Relaxed structures: R-3 ZnPdF6(11-20) on P42/mnm GeO2(100)

1 cell of ZnPdF6(11-20) on 3 of GeO2(100), with [1-10-1] along [01-1]; the film is strained by +2.4% and −3.3% in the plane and +1.4% along its normal. The learned potential PET-MAD placed the film on the substrate, for up to three pairs of terminations. DFT then relaxed up to 6 Å on each side of the interface, with the rest of the substrate held and the rest of the film rigid, and the same atoms of each slab alone.

The interface (48 F, 24 Ge, 48 O, 8 Pd and 8 Zn atoms), relaxed in r2SCAN+rVV10:
136
Lattice="2.8753 4.3996 0 -5.7505 4.3996 0 0 0 51.84" pbc="T T F"
O -0.001 1.603 6.687
O -2.876 6.002 6.687
O -0.001 6.002 6.687
Ge -1.438 2.125 7.659
Ge -4.314 6.524 7.659
Ge -1.438 6.524 7.659
O -2.875 3.203 8.43
O 0 3.203 8.43
O -2.875 7.603 8.43
O -4.313 5.323 9.044
O -1.438 5.323 9.044
O 1.438 5.323 9.044
Ge 0 0.002 9.858
Ge -2.875 4.402 9.858
Ge 0 4.402 9.858
O -4.312 3.545 10.702
O -1.437 3.545 10.702
O 1.438 3.545 10.702
O 0 1.345 11.21
O -2.875 5.744 11.21
O 0 5.744 11.21
Ge -1.438 2.2 12.061
Ge 1.438 2.2 12.061
Ge -1.438 6.599 12.061
O -2.875 3.056 12.916
O 0 3.056 12.916
O -2.875 7.455 12.916
O -4.313 5.255 13.405
O -1.438 5.255 13.405
O 1.438 5.255 13.405
Ge 0 0 14.261
Ge -2.875 4.4 14.261
Ge 0 4.4 14.261
O -4.313 3.544 15.116
O -1.438 3.544 15.116
O 1.438 3.544 15.116
O 0 1.344 15.605
O -2.875 5.744 15.605
O 0 5.744 15.605
Ge -1.438 2.2 16.46
Ge 1.438 2.2 16.46
Ge -1.438 6.599 16.46
O -2.875 3.056 17.316
O 0 3.056 17.316
O -2.875 7.455 17.316
O -4.313 5.255 17.805
O -1.438 5.255 17.805
O 1.438 5.255 17.805
Ge 0 0 18.66
Ge -2.875 4.4 18.66
Ge 0 4.4 18.66
O -4.314 3.532 19.504
O -1.436 3.542 19.511
O 1.436 3.535 19.493
O -0.008 1.338 20.026
O -2.877 5.738 20.007
O 0.015 5.73 20.024
Ge -1.429 2.227 20.88
Ge 1.431 2.202 20.854
Ge -1.432 6.577 20.856
O -2.88 7.511 21.637
O -2.881 3.095 21.676
O 0.027 3.139 21.674
O -4.298 5.408 22.297
O -1.477 5.357 22.274
O 1.455 5.351 22.288
Ge -2.832 8.735 22.96
Ge -2.844 4.27 23.129
Ge -0.017 4.409 23.084
O -1.367 3.558 23.889
O -4.354 3.675 23.915
O 1.5 3.798 24.056
F -0.136 5.93 24.465
F -2.827 5.278 25.01
Zn 1.543 3.533 25.975
Pd -1.285 5.798 26.056
F -2.311 7.429 26.136
F -0.375 4.127 26.278
F 0.709 1.933 26.802
F -2.695 2.196 27.039
F 1.799 4.563 27.693
F -2.188 5.34 27.664
F -4.301 4.162 28.09
Pd 0.316 1.191 28.545
Zn -2.545 3.49 28.564
F -0.89 2.607 29.024
F -4.06 6.629 29.416
F -0.999 6.682 29.594
F 0.059 0.314 30.227
F -2.429 4.482 30.289
F 0.303 4.506 30.368
Zn 1.787 3.372 31.126
Pd -1.091 5.572 31.126
F -2.607 2.258 31.937
F -2.482 6.655 31.893
F 0.381 2.262 32.012
F -1.118 4.481 32.705
F -4.014 4.483 32.831
F 1.859 4.493 32.779
Pd 0.347 1.172 33.592
Zn -2.526 3.372 33.593
F -1.044 2.255 34.359
F -4.044 6.657 34.404
F -1.057 6.662 34.478
F -5.431 4.481 35.171
F -2.454 4.492 35.246
F 0.299 4.483 35.297
Zn 1.787 3.372 36.059
Pd -1.091 5.572 36.059
F -2.482 6.655 36.826
F -2.607 2.258 36.87
F 0.381 2.262 36.945
F -1.118 4.481 37.638
F 1.859 4.493 37.713
F -4.014 4.483 37.764
Pd 0.347 1.172 38.526
Zn -2.526 3.372 38.526
F -1.054 2.253 39.285
F -1.074 6.617 39.345
F -4.051 6.653 39.368
F -5.449 4.47 40.101
F 0.279 4.445 40.206
F -2.461 4.482 40.23
Pd -1.07 5.587 40.95
Zn 1.77 3.364 41.037
F -2.525 2.267 41.665
F -2.404 6.714 41.745
F 0.432 2.246 41.975
F 1.887 4.451 42.665
F -1.036 4.653 42.652
F -3.919 4.426 43.015
Zn -2.347 3.363 43.226
Pd 0.339 1.148 43.611
F -1.163 2.262 44.225
F -4.187 6.635 44.479
F -5.553 4.481 45.12

The strained slab of R-3 ZnPdF6(11-20) alone (48 F, 8 Pd and 8 Zn atoms), relaxed in r2SCAN+rVV10:
64
Lattice="2.8753 4.3996 0 -5.7505 4.3996 0 0 0 33.6" pbc="T T F"
F -1.011 6.627 6.496
F -2.399 4.508 7.192
F 0.346 4.455 7.406
Pd -1.139 5.588 8.03
Zn 1.559 3.368 8.385
F -2.607 6.746 8.609
F 0.24 2.104 9.009
F -2.661 2.274 8.952
F -1.217 4.508 9.68
F -4.132 4.433 9.894
F 1.748 4.46 9.959
Zn -2.55 3.363 10.563
Pd 0.277 1.143 10.684
F -1.074 2.272 11.43
F -4.09 6.645 11.41
F -1.087 6.667 11.533
F -5.466 4.503 12.277
F -2.479 4.473 12.259
F 0.261 4.477 12.348
Zn 1.74 3.358 13.098
Pd -1.138 5.559 13.097
F -2.654 2.244 13.909
F -2.529 6.642 13.864
F 0.333 2.249 13.983
F -1.165 4.467 14.676
F -4.062 4.47 14.802
F 1.811 4.479 14.751
Pd 0.3 1.159 15.564
Zn -2.573 3.358 15.564
F -1.091 2.242 16.331
F -4.092 6.644 16.375
F -1.105 6.649 16.45
F -5.478 4.467 17.143
F -2.502 4.479 17.218
F 0.251 4.47 17.269
Zn 1.74 3.358 18.031
Pd -1.138 5.559 18.031
F -2.654 2.244 18.842
F -2.529 6.642 18.798
F 0.333 2.249 18.917
F -1.165 4.467 19.61
F -4.062 4.47 19.736
F 1.811 4.479 19.684
Pd 0.3 1.159 20.497
Zn -2.573 3.358 20.498
F -1.101 2.24 21.257
F -4.098 6.64 21.34
F -1.122 6.604 21.316
F -5.496 4.457 22.073
F 0.231 4.432 22.177
F -2.509 4.469 22.202
Pd -1.117 5.574 22.921
Zn 1.723 3.351 23.009
F -2.572 2.254 23.637
F -2.451 6.701 23.717
F 0.384 2.233 23.947
F 1.84 4.438 24.637
F -1.084 4.64 24.624
F -3.966 4.413 24.987
Zn -2.395 3.35 25.198
Pd 0.291 1.135 25.583
F -1.21 2.249 26.197
F -4.234 6.622 26.451
F -5.6 4.468 27.092
